Relaxed structures from a DFT study of gaseous GeMe(OH)2; name: dihydroxo(methyl)germanium

They can include metastable forms and fragments. An ion may have rearranged or come apart. Learned potentials proposed many of the starting structures.

The neutral form of GeMe(OH)2 (1 C, 1 Ge, 5 H and 2 O atoms, doublet), relaxed in ωB97X-D3(BJ):
9
pbc="F F F"
Ge -0.514 -0.191 -0.55
C 0.4 -0.78 1.085
H 0.947 0.084 1.47
H -0.339 -1.107 1.817
H 1.091 -1.594 0.869
O -1.559 1.149 -0.017
H -1.724 1.781 -0.723
O 0.627 0.628 -1.673
H 1.072 0.029 -2.278

The cation of GeMe(OH)2 (1 C, 1 Ge, 5 H and 2 O atoms, charge +1, singlet), relaxed in ωB97X-D3(BJ):
9
pbc="F F F"
Ge -0.303 0.159 -0.323
C 0.704 -0.454 1.17
H 1.595 0.168 1.272
H 0.072 -0.379 2.055
H 0.998 -1.491 0.991
O -1.93 0.609 -0.117
H -2.418 0.922 -0.892
O 0.191 0.348 -1.948
H 1.092 0.118 -2.209

The anion of GeMe(OH)2 (1 C, 1 Ge, 5 H and 2 O atoms, charge -1, singlet), relaxed in ωB97X-D3(BJ):
9
pbc="F F F"
Ge -0.929 0.243 -0.595
C 0.527 -1.134 -0.284
H 0.099 -2.083 0.061
H 1.082 -1.317 -1.212
H 1.222 -0.768 0.482
O 0.217 1.701 -0.927
H 0.827 1.75 -0.183
O -1.135 0.527 1.27
H -1.91 1.081 1.388
